Relaxed structures from a DFT study of one Zn atom on free-standing monolayer h-BN with a 21.8° tilt boundary of pentagons and heptagons, with N-N bonds

They can include metastable forms and reference structures, such as a clean host or a free molecule. Learned potentials proposed many of the starting structures, and made any amorphous part.

A slab (B48N48Zn), relaxed in r2SCAN+rVV10:
97
Lattice="13.253 0 0 0 19.338 0 0 0 14" pbc="T T F"
Zn 12.348 19.336 5.006
N 11.769 1.443 5.935
N 11.77 17.892 5.938
N 9.66 -0.001 6.46
B 10.451 1.243 6.505
B 10.452 18.093 6.506
N 2.897 -0.001 6.75
B 12.751 1.937 6.837
B 12.752 17.399 6.841
B 1.462 -0.001 6.855
N 5.157 0.714 6.946
B 3.774 1.105 6.892
N 0.895 1.409 6.947
N 0.895 17.927 6.95
B 3.775 18.232 6.894
N 5.156 18.623 6.949
B 8.267 -0.001 6.951
N 3.285 2.395 7.133
N 3.285 16.942 7.135
N 7.631 1.328 7.206
B 6.203 1.651 7.214
B 1.849 2.529 7.247
B 6.203 17.686 7.216
N 7.631 18.008 7.206
N 9.945 2.335 7.291
B 1.85 16.809 7.252
N 9.945 17.002 7.294
B 8.525 2.471 7.449
N 5.696 3.025 7.464
B 4.276 3.381 7.477
B 4.276 15.956 7.483
N 5.697 16.312 7.467
B 8.525 16.866 7.45
N 12.307 3.084 7.615
N 12.307 16.255 7.622
B 10.888 3.367 7.662
N 1.401 3.842 7.675
N 1.401 15.498 7.686
B 10.888 15.972 7.667
N 8.04 3.793 7.811
B 6.627 4.085 7.789
N 3.798 4.694 7.836
N 3.798 14.646 7.849
B 6.627 15.253 7.794
N 8.04 15.545 7.814
B 13.249 4.121 7.881
B 2.361 4.899 7.935
B 13.249 15.218 7.891
B 2.361 14.442 7.951
N 10.412 4.66 8.072
B 8.978 4.866 8.09
N 6.155 5.434 8.068
B 4.75 5.757 8.095
B 4.75 13.583 8.108
N 6.155 13.905 8.078
B 8.978 14.472 8.096
N 10.412 14.679 8.079
N 12.78 5.441 8.237
N 12.78 13.899 8.25
B 11.368 5.735 8.297
N 1.884 6.203 8.326
N 1.885 13.139 8.347
B 11.368 13.605 8.306
N 8.5 6.189 8.39
B 0.463 6.508 8.434
B 7.082 6.496 8.367
N 4.286 7.103 8.378
N 4.286 12.237 8.393
B 7.082 12.844 8.377
N 8.501 13.15 8.4
N 10.907 7.089 8.541
N 10.907 12.25 8.55
B 0.463 12.833 8.45
B 2.86 7.238 8.559
B 9.473 7.226 8.647
N 6.598 7.862 8.602
B 5.193 8.253 8.553
B 5.193 11.087 8.561
N 6.598 11.478 8.611
B 2.861 12.103 8.578
N 13.23 7.867 8.695
B 11.816 8.248 8.681
N 4.65 9.67 8.674
B 11.817 11.092 8.688
N 13.23 11.473 8.709
B 9.474 12.113 8.656
N 11.269 9.67 8.784
B 7.588 8.838 8.897
B 3.211 9.67 8.904
B 7.588 10.5 8.903
N 2.381 8.493 8.966
N 8.983 8.496 8.984
B 0.982 8.84 8.95
B 9.82 9.669 8.955
B 0.982 10.5 8.96
N 2.382 10.846 8.983
N 8.983 10.843 8.994

A slab (B48N48Zn), relaxed in r2SCAN+rVV10:
97
Lattice="13.253 0 0 0 19.338 0 0 0 14" pbc="T T F"
N 11.777 1.168 5.386
Zn 12.548 18.835 5.573
B 10.461 1.17 6.015
B 12.739 1.885 6.185
N 9.679 19.325 6.396
B 3.784 1.09 6.506
N 0.889 1.401 6.492
N 9.924 2.422 6.458
N 2.906 19.318 6.463
B 1.494 0.024 6.623
N 5.158 0.694 6.574
N 3.282 2.389 6.636
B 3.781 18.212 6.599
N 5.16 18.603 6.619
B 8.255 0 6.667
N 7.621 1.347 6.702
B 6.2 1.659 6.736
B 1.845 2.541 6.691
N 12.296 3.17 6.7
B 8.521 2.518 6.756
B 10.877 3.457 6.762
N 3.289 16.915 6.81
N 5.688 3.037 6.914
B 4.271 3.392 6.926
B 6.208 17.666 6.902
N 0.92 17.95 6.88
N 1.393 3.879 6.993
B 1.867 16.777 6.977
N 7.625 18.004 6.969
N 8.035 3.84 7.103
B 13.235 4.18 7.069
B 4.285 15.919 7.115
N 5.7 16.283 7.115
B 10.493 18.35 7.107
B 6.622 4.11 7.174
N 3.791 4.71 7.248
N 10.405 4.735 7.222
B 2.353 4.921 7.307
B 8.976 4.917 7.345
N 1.403 15.461 7.343
B 8.521 16.867 7.273
N 3.8 14.601 7.442
B 6.629 15.214 7.415
N 9.937 17.062 7.418
B 12.773 17.608 7.409
N 11.852 18.646 7.387
N 6.149 5.449 7.486
N 12.77 5.49 7.459
B 4.744 5.763 7.535
B 11.36 5.783 7.529
B 2.366 14.389 7.543
N 8.039 15.512 7.473
B 0.002 15.169 7.575
B 10.889 15.997 7.63
N 12.327 16.246 7.58
N 1.876 6.214 7.724
B 4.753 13.536 7.69
N 6.156 13.859 7.664
B 8.978 14.439 7.749
N 8.498 6.21 7.752
B 0.455 6.52 7.795
B 7.079 6.5 7.801
N 12.779 13.833 7.803
N 10.412 14.649 7.784
N 4.28 7.095 7.867
N 10.9 7.105 7.902
N 1.886 13.08 7.899
B 11.366 13.558 7.908
B 2.854 7.222 8.047
N 4.285 12.192 7.971
B 0.465 12.77 7.99
B 7.082 12.799 7.968
N 8.5 13.106 7.997
B 9.471 7.226 8.068
N 6.595 7.846 8.122
B 5.189 8.232 8.086
B 11.812 8.238 8.132
B 5.192 11.045 8.147
N 10.903 12.204 8.117
N 13.225 7.855 8.155
B 11.813 11.048 8.233
N 6.598 11.435 8.21
B 2.861 12.052 8.154
N 4.644 9.636 8.251
N 11.261 9.64 8.313
N 13.23 11.418 8.253
B 9.472 12.069 8.253
N 2.376 8.45 8.536
N 8.985 8.455 8.541
B 0.976 8.799 8.503
B 7.587 8.802 8.474
B 3.207 9.628 8.494
B 9.817 9.632 8.528
B 0.979 10.455 8.541
B 7.587 10.462 8.52
N 2.379 10.805 8.584
N 8.983 10.805 8.614

A slab (B48N48Zn), relaxed in r2SCAN+rVV10:
97
Lattice="13.253 0 0 0 19.338 0 0 0 14" pbc="T T F"
N 2.946 19.332 5.384
N 9.57 19.331 5.352
N 5.181 0.711 5.547
N 11.808 0.711 5.508
B 3.809 1.103 5.489
B 10.433 1.103 5.459
B 3.808 18.229 5.542
B 10.433 18.227 5.51
N 11.808 18.62 5.54
N 5.181 18.621 5.58
B 1.551 19.336 5.642
B 8.178 19.336 5.634
B 12.825 1.683 5.747
N 3.316 2.396 5.696
N 9.943 2.396 5.677
N 0.981 1.361 5.77
N 7.61 1.361 5.771
B 6.199 1.683 5.762
B 1.89 2.522 5.848
B 8.518 2.522 5.843
N 3.316 16.946 5.801
N 9.943 16.945 5.781
B 6.199 17.658 5.828
B 12.825 17.657 5.813
N 0.981 17.979 5.825
N 7.61 17.979 5.825
N 5.704 3.06 5.939
N 12.33 3.06 5.93
B 1.89 16.821 5.945
B 8.518 16.821 5.938
B 4.291 3.407 5.968
B 10.917 3.406 5.958
N 5.704 16.286 6.048
N 12.33 16.286 6.039
N 1.421 3.858 6.122
N 8.048 3.858 6.121
B 4.292 15.94 6.087
B 10.918 15.94 6.076
B 0.009 4.134 6.179
B 6.636 4.135 6.181
N 1.421 15.49 6.245
N 8.048 15.491 6.244
N 3.81 4.723 6.288
N 10.437 4.722 6.285
B 0.009 15.214 6.3
B 6.636 15.214 6.303
B 2.374 4.925 6.359
B 9.001 4.924 6.358
N 3.81 14.627 6.418
N 10.437 14.628 6.416
N 6.167 5.476 6.472
N 12.793 5.475 6.471
B 4.761 5.786 6.536
B 11.387 5.785 6.535
B 2.374 14.424 6.487
B 9.001 14.425 6.486
N 6.167 13.873 6.596
N 12.793 13.874 6.595
N 1.895 6.232 6.714
N 8.522 6.231 6.715
B 4.761 13.562 6.656
B 11.388 13.563 6.654
B 0.474 6.528 6.765
B 7.101 6.529 6.765
N 4.298 7.122 6.848
N 10.924 7.121 6.847
N 1.895 13.116 6.836
N 8.522 13.116 6.837
N 4.297 12.221 6.943
N 10.924 12.222 6.942
B 0.474 12.817 6.874
B 7.101 12.817 6.875
B 2.869 7.251 7.012
B 9.496 7.251 7.012
B 11.833 8.262 7.05
N 6.617 7.877 7.077
N 13.243 7.877 7.076
B 5.207 8.262 7.051
B 5.207 11.075 7.107
B 11.834 11.076 7.105
N 13.243 11.461 7.149
B 2.87 12.088 7.108
B 9.496 12.088 7.107
N 4.658 9.666 7.212
N 11.285 9.666 7.21
N 6.617 11.461 7.15
B 0.986 8.833 7.415
B 7.613 8.833 7.415
B 3.217 9.663 7.438
B 9.844 9.663 7.437
N 2.385 8.487 7.467
N 9.011 8.487 7.467
B 0.987 10.493 7.452
B 7.614 10.493 7.453
N 2.385 10.838 7.523
N 9.012 10.838 7.522
Zn 10.956 0.066 8.648

A slab (B48N48Zn), relaxed in r2SCAN+rVV10:
97
Lattice="13.253 0 0 0 19.338 0 0 0 14" pbc="T T F"
N 11.791 18.471 5.634
B 12.778 17.553 6.045
B 10.444 18.239 6.021
N 9.905 16.918 6.062
N 2.903 0.035 6.159
N 12.31 16.172 6.238
B 3.773 18.263 6.235
B 3.783 1.131 6.319
B 10.878 15.873 6.27
N 5.151 18.646 6.308
B 1.493 0.028 6.38
N 5.162 0.736 6.352
B 8.499 16.802 6.36
N 3.28 16.963 6.384
B 6.182 17.67 6.431
N 0.91 17.967 6.371
N 7.6 17.976 6.428
B 1.851 16.811 6.458
N 9.642 19.303 6.539
N 3.296 2.416 6.569
B 13.239 15.139 6.603
N 1.391 15.458 6.642
N 8.023 15.462 6.615
B 4.264 15.943 6.598
N 5.678 16.287 6.558
B 8.211 19.321 6.568
N 0.946 1.383 6.681
B 6.194 1.673 6.664
B 1.869 2.545 6.73
N 10.406 14.57 6.658
B 6.612 15.202 6.741
N 7.606 1.331 6.778
B 8.973 14.386 6.81
N 5.696 3.055 6.858
B 4.282 3.416 6.857
N 12.769 13.816 6.932
B 2.35 14.405 6.918
N 3.785 14.617 6.875
B 10.482 1.003 7.025
B 12.81 1.719 7.002
B 8.516 2.476 7
N 12.32 3.091 7.035
N 1.408 3.884 7.013
B 11.359 13.522 6.98
N 6.142 13.863 7.041
N 9.943 2.309 7.119
N 8.039 3.836 7.144
B 6.627 4.128 7.121
B 0 4.173 7.119
B 4.738 13.557 7.127
B 10.902 3.377 7.175
N 3.801 4.737 7.164
B 2.365 4.949 7.226
N 8.498 13.097 7.23
N 11.856 0.722 7.347
N 10.418 4.719 7.321
B 0.451 12.796 7.319
B 7.078 12.813 7.332
N 1.871 13.103 7.285
B 8.983 4.917 7.361
N 6.156 5.481 7.365
N 12.778 5.514 7.356
B 4.751 5.801 7.398
N 10.898 12.21 7.379
B 11.37 5.803 7.451
N 4.275 12.229 7.465
N 8.503 6.245 7.629
N 1.884 6.263 7.556
B 7.084 6.545 7.64
B 0.463 6.569 7.6
B 2.848 12.103 7.635
B 9.472 12.092 7.569
N 4.284 7.147 7.664
N 10.904 7.149 7.693
B 5.186 11.096 7.696
B 11.81 11.089 7.662
N 6.595 11.479 7.697
N 13.221 11.471 7.7
B 2.857 7.288 7.828
B 5.191 8.293 7.819
B 11.815 8.297 7.818
B 9.477 7.281 7.869
N 6.599 7.908 7.883
N 13.228 7.922 7.864
N 4.638 9.702 7.9
N 11.261 9.7 7.885
B 3.199 9.711 8.139
B 9.822 9.711 8.121
B 0.967 10.538 8.098
B 7.592 10.538 8.075
N 2.365 10.889 8.146
N 8.991 10.888 8.107
N 2.371 8.537 8.249
B 0.972 8.885 8.172
B 7.594 8.882 8.171
N 8.992 8.54 8.256
Zn 12.442 18.554 8.366

A slab (B48N48Zn), relaxed in r2SCAN+rVV10:
97
Lattice="13.253 0 0 0 19.338 0 0 0 14" pbc="T T F"
N 11.791 0.876 5.632
B 10.445 1.104 6.021
B 12.778 1.789 6.055
N 9.905 2.424 6.075
B 3.773 1.077 6.243
N 2.903 19.306 6.157
N 5.151 0.694 6.315
N 12.31 3.169 6.26
B 10.878 3.467 6.292
B 3.783 18.208 6.311
N 5.162 18.604 6.347
N 0.909 1.372 6.382
N 7.6 1.364 6.436
B 6.182 1.67 6.444
N 3.279 2.376 6.404
B 8.499 2.538 6.376
B 1.493 19.311 6.38
N 9.643 0.035 6.53
B 1.85 2.527 6.479
B 8.211 0.017 6.565
N 5.678 3.051 6.581
B 4.264 3.395 6.624
N 8.023 3.876 6.64
B 13.239 4.199 6.632
N 3.296 16.921 6.555
N 1.391 3.88 6.672
N 10.405 4.768 6.686
B 1.869 16.792 6.716
B 6.194 17.665 6.656
N 0.947 17.954 6.672
B 6.611 4.136 6.767
B 8.973 4.952 6.838
B 4.282 15.922 6.843
N 5.696 16.282 6.847
N 7.606 18.007 6.771
N 3.785 4.719 6.908
B 2.35 4.931 6.952
N 12.769 5.521 6.964
B 11.359 5.816 7.01
N 1.408 15.453 6.997
N 12.32 16.245 7.019
B 8.517 16.861 6.989
B 12.81 17.617 6.989
B 10.483 18.334 7.012
N 6.142 5.473 7.072
N 3.801 14.6 7.149
B 0 15.163 7.103
B 6.627 15.21 7.111
N 8.039 15.501 7.133
N 9.943 17.027 7.104
B 4.738 5.779 7.159
B 2.365 14.388 7.211
B 10.902 15.96 7.16
N 1.87 6.233 7.321
N 8.498 6.24 7.261
N 12.778 13.823 7.343
N 10.418 14.619 7.309
N 11.857 18.615 7.335
B 0.45 6.541 7.351
B 7.078 6.524 7.361
N 10.898 7.128 7.407
B 4.751 13.537 7.389
B 11.37 13.534 7.442
N 6.156 13.857 7.357
B 8.983 14.42 7.351
N 4.275 7.108 7.495
N 1.884 13.074 7.545
B 9.472 7.247 7.596
B 0.463 12.769 7.592
B 7.084 12.794 7.636
N 8.503 13.094 7.624
B 2.848 7.235 7.666
N 6.595 7.86 7.722
N 13.22 7.868 7.726
B 5.186 8.242 7.718
B 11.81 8.25 7.685
N 4.284 12.192 7.66
N 10.903 12.19 7.691
B 5.191 11.047 7.824
B 11.815 11.043 7.822
B 2.857 12.052 7.824
N 4.638 9.639 7.914
N 11.26 9.64 7.899
N 6.599 11.432 7.885
N 13.228 11.418 7.864
B 9.477 12.059 7.868
N 8.991 8.453 8.129
B 0.967 8.803 8.118
B 7.592 8.803 8.094
B 9.821 9.63 8.136
N 2.365 8.453 8.169
B 3.199 9.63 8.153
B 0.972 10.457 8.178
B 7.593 10.46 8.18
N 2.371 10.805 8.252
N 8.992 10.802 8.262
Zn 12.448 0.771 8.368

A slab (B48N48Zn), relaxed in r2SCAN+rVV10:
97
Lattice="13.253 0 0 0 19.338 0 0 0 14" pbc="T T F"
Zn 12.359 -0.001 4.826
N 11.797 1.148 6.335
N 11.797 18.191 6.337
N 9.598 0 6.733
B 10.431 1.177 6.771
B 10.431 18.162 6.772
N 2.915 0 6.97
B 1.491 0 7.098
B 3.784 1.106 7.119
B 12.787 1.837 7.09
B 12.788 17.502 7.092
B 3.784 18.233 7.12
B 8.219 0 7.187
N 5.161 0.714 7.186
N 0.925 1.391 7.217
N 0.926 17.947 7.219
N 5.161 18.625 7.187
N 7.616 1.341 7.421
B 6.195 1.663 7.435
N 3.294 2.396 7.353
N 9.933 2.368 7.371
N 3.294 16.943 7.355
N 9.933 16.97 7.372
B 6.195 17.675 7.435
N 7.616 17.998 7.421
B 1.861 2.529 7.458
B 1.861 16.81 7.46
B 8.515 2.495 7.576
N 12.313 3.106 7.635
N 12.313 16.233 7.637
B 8.515 16.843 7.576
N 5.694 3.038 7.662
B 4.277 3.39 7.676
B 10.893 3.397 7.695
B 4.277 15.948 7.678
B 10.893 15.942 7.696
N 5.694 16.301 7.663
N 1.405 3.856 7.82
N 1.405 15.483 7.822
N 8.039 3.819 7.924
B 6.625 4.104 7.95
B 13.251 4.146 7.937
B 13.251 15.193 7.939
N 8.039 15.519 7.925
N 3.798 4.705 8.021
N 3.798 14.634 8.022
B 6.625 15.235 7.951
N 10.417 4.691 8.105
B 2.362 4.912 8.093
B 2.362 14.427 8.095
N 10.417 14.648 8.106
B 8.983 4.892 8.174
N 6.155 5.449 8.239
N 6.155 13.89 8.24
B 8.983 14.447 8.175
N 12.78 5.466 8.285
B 4.75 5.767 8.279
B 11.371 5.761 8.349
B 4.75 13.572 8.28
N 12.78 13.872 8.287
B 11.371 13.577 8.35
N 1.884 6.216 8.474
N 8.506 6.205 8.513
B 0.463 6.522 8.545
B 7.085 6.508 8.529
B 0.463 12.817 8.546
B 7.085 12.831 8.53
N 1.884 13.122 8.476
N 8.506 13.133 8.514
N 4.286 7.11 8.571
N 10.908 7.105 8.636
N 4.286 12.229 8.572
N 10.908 12.234 8.637
B 2.86 7.244 8.742
B 2.86 12.095 8.743
B 9.478 7.238 8.78
N 6.602 7.868 8.794
N 13.231 7.875 8.832
B 5.194 8.256 8.751
B 11.818 8.256 8.803
B 5.194 11.082 8.751
B 11.818 11.083 8.803
N 6.602 11.471 8.795
N 13.231 11.464 8.832
B 9.478 12.101 8.781
N 4.649 9.669 8.876
N 11.27 9.669 8.922
B 0.979 8.84 9.126
B 7.594 8.838 9.1
B 3.209 9.669 9.105
B 9.825 9.669 9.125
B 0.979 10.499 9.127
B 7.594 10.5 9.101
N 2.378 8.492 9.168
N 8.992 8.494 9.173
N 2.378 10.846 9.168
N 8.992 10.845 9.174
